Relaxed structures: Cs2BaSrTe2F2

Hydrostatic pressure was applied to Cs2BaSrTe2F2. The atoms and the lattice relaxed at each pressure.

Cs2BaSrTe2F2 (P4mm), unstable to distortion according to a learned potential, relaxed in HSE06 (VASP):
{"group": "P4mm", "cell": {"a": 4.972, "c": 10.772}, "sites": [["Ba", "1a", 0, 0, 0.5943], ["Cs", "2c", 0, 0.5, 0.0022], ["F", "2c", 0, 0.5, 0.4942], ["Sr", "1b", 0.5, 0.5, 0.4153], ["Te", "1a", 0, 0, 0.2472], ["Te", "1b", 0.5, 0.5, 0.7503]]}

Cs2BaSrTe2F2 (P4mm), at 1.5 GPa, relaxed in HSE06 (VASP):
{"group": "P4mm", "cell": {"a": 4.864, "c": 10.654}, "sites": [["Ba", "1a", 0, 0, 0.5997], ["Cs", "2c", 0, 0.5, 0.0024], ["F", "2c", 0, 0.5, 0.4937], ["Sr", "1b", 0.5, 0.5, 0.4091], ["Te", "1a", 0, 0, 0.2485], ["Te", "1b", 0.5, 0.5, 0.7506]]}

Cs2BaSrTe2F2 (P4mm), at 1.5 GPa, relaxed in PBEsol (VASP):
{"group": "P4mm", "cell": {"a": 4.781, "c": 10.503}, "sites": [["Ba", "1a", 0, 0, 0.6019], ["Cs", "2c", 0, 0.5, 0.0025], ["F", "2c", 0, 0.5, 0.4935], ["Sr", "1b", 0.5, 0.5, 0.4062], ["Te", "1a", 0, 0, 0.2504], ["Te", "1b", 0.5, 0.5, 0.7496]]}

Cs2BaSrTe2F2 (P4mm), at 1.5 GPa, relaxed in r2SCAN (VASP):
{"group": "P4mm", "cell": {"a": 4.863, "c": 10.674}, "sites": [["Ba", "1a", 0, 0, 0.5992], ["Cs", "2c", 0, 0.5, 0.0025], ["F", "2c", 0, 0.5, 0.4934], ["Sr", "1b", 0.5, 0.5, 0.4097], ["Te", "1a", 0, 0, 0.2507], ["Te", "1b", 0.5, 0.5, 0.7486]]}

Cs2BaSrTe2F2 (P4mm), at 3 GPa, relaxed in HSE06 (VASP):
{"group": "P4mm", "cell": {"a": 4.786, "c": 10.539}, "sites": [["Ba", "1a", 0, 0, 0.6032], ["Cs", "2c", 0, 0.5, 0.0025], ["F", "2c", 0, 0.5, 0.4933], ["Sr", "1b", 0.5, 0.5, 0.4051], ["Te", "1a", 0, 0, 0.2495], ["Te", "1b", 0.5, 0.5, 0.7505]]}

Cs2BaSrTe2F2 (P4mm), at 3 GPa, relaxed in PBEsol (VASP):
{"group": "P4mm", "cell": {"a": 4.712, "c": 10.387}, "sites": [["Ba", "1a", 0, 0, 0.6052], ["Cs", "2c", 0, 0.5, 0.0025], ["F", "2c", 0, 0.5, 0.4931], ["Sr", "1b", 0.5, 0.5, 0.4026], ["Te", "1a", 0, 0, 0.2515], ["Te", "1b", 0.5, 0.5, 0.7494]]}

Cs2BaSrTe2F2 (P4mm), at 3 GPa, relaxed in r2SCAN (VASP):
{"group": "P4mm", "cell": {"a": 4.791, "c": 10.55}, "sites": [["Ba", "1a", 0, 0, 0.6026], ["Cs", "2c", 0, 0.5, 0.0026], ["F", "2c", 0, 0.5, 0.4931], ["Sr", "1b", 0.5, 0.5, 0.406], ["Te", "1a", 0, 0, 0.2517], ["Te", "1b", 0.5, 0.5, 0.7484]]}

Cs2BaSrTe2F2 (P4mm), at 4.5 GPa, relaxed in HSE06 (VASP):
{"group": "P4mm", "cell": {"a": 4.724, "c": 10.428}, "sites": [["Ba", "1a", 0, 0, 0.606], ["Cs", "2c", 0, 0.5, 0.0026], ["F", "2c", 0, 0.5, 0.4931], ["Sr", "1b", 0.5, 0.5, 0.402], ["Te", "1a", 0, 0, 0.2503], ["Te", "1b", 0.5, 0.5, 0.7503]]}

Cs2BaSrTe2F2 (P4mm), at 4.5 GPa, relaxed in PBEsol (VASP):
{"group": "P4mm", "cell": {"a": 4.659, "c": 10.273}, "sites": [["Ba", "1a", 0, 0, 0.6078], ["Cs", "2c", 0, 0.5, 0.0025], ["F", "2c", 0, 0.5, 0.493], ["Sr", "1b", 0.5, 0.5, 0.4], ["Te", "1a", 0, 0, 0.2523], ["Te", "1b", 0.5, 0.5, 0.7489]]}

Cs2BaSrTe2F2 (P4mm), at 4.5 GPa, relaxed in r2SCAN (VASP):
{"group": "P4mm", "cell": {"a": 4.733, "c": 10.44}, "sites": [["Ba", "1a", 0, 0, 0.6052], ["Cs", "2c", 0, 0.5, 0.0027], ["F", "2c", 0, 0.5, 0.4928], ["Sr", "1b", 0.5, 0.5, 0.4031], ["Te", "1a", 0, 0, 0.2525], ["Te", "1b", 0.5, 0.5, 0.7482]]}

Cs2BaSrTe2F2 (P4mm), at 6 GPa, relaxed in HSE06 (VASP):
{"group": "P4mm", "cell": {"a": 4.674, "c": 10.322}, "sites": [["Ba", "1a", 0, 0, 0.6082], ["Cs", "2c", 0, 0.5, 0.0027], ["F", "2c", 0, 0.5, 0.4929], ["Sr", "1b", 0.5, 0.5, 0.3995], ["Te", "1a", 0, 0, 0.2512], ["Te", "1b", 0.5, 0.5, 0.7499]]}

Cs2BaSrTe2F2 (P4mm), at 6 GPa, relaxed in PBEsol (VASP):
{"group": "P4mm", "cell": {"a": 4.613, "c": 10.166}, "sites": [["Ba", "1a", 0, 0, 0.6099], ["Cs", "2c", 0, 0.5, 0.0026], ["F", "2c", 0, 0.5, 0.4928], ["Sr", "1b", 0.5, 0.5, 0.3978], ["Te", "1a", 0, 0, 0.2531], ["Te", "1b", 0.5, 0.5, 0.7485]]}

Cs2BaSrTe2F2 (P4mm), at 6 GPa, relaxed in r2SCAN (VASP):
{"group": "P4mm", "cell": {"a": 4.685, "c": 10.337}, "sites": [["Ba", "1a", 0, 0, 0.6074], ["Cs", "2c", 0, 0.5, 0.0027], ["F", "2c", 0, 0.5, 0.4927], ["Sr", "1b", 0.5, 0.5, 0.4008], ["Te", "1a", 0, 0, 0.2532], ["Te", "1b", 0.5, 0.5, 0.7479]]}
